Relaxed crystal structures

DyMnSi (Pnma), relaxed in r2SCAN:
{"group": "Pnma", "cell": {"a": 6.963, "b": 4.12, "c": 7.934}, "sites": [["Dy", "4c", 0.0172, 0.25, 0.6844], ["Mn", "4c", 0.1456, 0.25, 0.0626], ["Si", "4c", 0.7796, 0.25, 0.1135]]}

DyMnSi (P4/nmm), relaxed in r2SCAN:
{"group": "P4/nmm", "origin": 2, "cell": {"a": 4.01, "c": 7.132}, "sites": [["Dy", "2c", 0.25, 0.25, 0.6538], ["Mn", "2a", 0.75, 0.25, 0], ["Si", "2c", 0.25, 0.25, 0.2214]]}

Dy3Mn2Si3 (Cmcm), relaxed in r2SCAN:
{"group": "Cmcm", "cell": {"a": 4.159, "b": 10.848, "c": 13.898}, "sites": [["Dy", "8f", 0, 0.4277, 0.1149], ["Dy", "4c", 0, 0.1395, 0.25], ["Mn", "8f", 0, 0.7186, 0.0834], ["Si", "8f", 0, 0.1076, 0.0396], ["Si", "4c", 0, 0.8363, 0.25]]}

DyMn3Si (P4/nmm), relaxed in r2SCAN:
{"group": "P4/nmm", "origin": 2, "cell": {"a": 4.093, "c": 10.431}, "sites": [["Dy", "2c", 0.25, 0.25, 0.6089], ["Mn", "4f", 0.75, 0.25, 0.1643], ["Mn", "2c", 0.25, 0.25, 0.0021], ["Si", "2c", 0.25, 0.25, 0.3144]]}

Dy2Mn3Si (R-3m), relaxed in r2SCAN:
{"group": "R-3m", "cell": {"a": 5.432, "c": 13.211}, "sites": [["Dy", "6c", 0, 0, 0.3752], ["Mn", "9d", 0.5, 0, 0.5], ["Si", "3a", 0, 0, 0]]}

Dy2MnSi (Pmma), relaxed in r2SCAN:
{"group": "Pmma", "cell": {"a": 3.759, "b": 4.384, "c": 11.032}, "sites": [["Dy", "2e", 0.25, 0, 0.1363], ["Dy", "2f", 0.25, 0.5, 0.6505], ["Mn", "2e", 0.25, 0, 0.428], ["Si", "2f", 0.25, 0.5, 0.9311]]}

DyMn8Si (Cmcm), relaxed in r2SCAN:
{"group": "Cmcm", "cell": {"a": 4.201, "b": 36.648, "c": 4.201}, "sites": [["Dy", "4c", 0, 0.2811, 0.25], ["Si", "4c", 0, 0.1974, 0.25], ["Mn", "4c", 0, 0.0229, 0.25], ["Mn", "4c", 0, 0.4776, 0.25], ["Mn", "4c", 0, 0.9321, 0.25], ["Mn", "4c", 0, 0.5676, 0.25], ["Mn", "4c", 0, 0.1127, 0.25], ["Mn", "4c", 0, 0.3874, 0.25], ["Mn", "4c", 0, 0.8432, 0.25], ["Mn", "4c", 0, 0.6569, 0.25]]}

DyMnSi (Cmcm), relaxed in r2SCAN:
{"group": "Cmcm", "cell": {"a": 4.466, "b": 15.166, "c": 3.584}, "sites": [["Dy", "4c", 0, 0.0912, 0.25], ["Mn", "4c", 0, 0.7291, 0.25], ["Si", "4c", 0, 0.4429, 0.25]]}

DyMn4Si2 (P42/mnm), relaxed in r2SCAN:
{"group": "P4_2/mnm", "cell": {"a": 7.589, "c": 3.87}, "sites": [["Dy", "2a", 0, 0, 0], ["Mn", "8i", 0.1548, 0.5881, 0], ["Si", "4f", 0.2876, 0.2876, 0]]}

Dy2Mn3Si5 (P4/mnc), relaxed in r2SCAN:
{"group": "P4/mnc", "cell": {"a": 10.607, "c": 5.49}, "sites": [["Dy", "8h", 0.0742, 0.2402, 0], ["Mn", "8h", 0.3822, 0.3612, 0], ["Mn", "4d", 0, 0.5, 0.25], ["Si", "8g", 0.1753, 0.6753, 0.25], ["Si", "4e", 0, 0, 0.227], ["Si", "8h", 0.1824, 0.4795, 0]]}
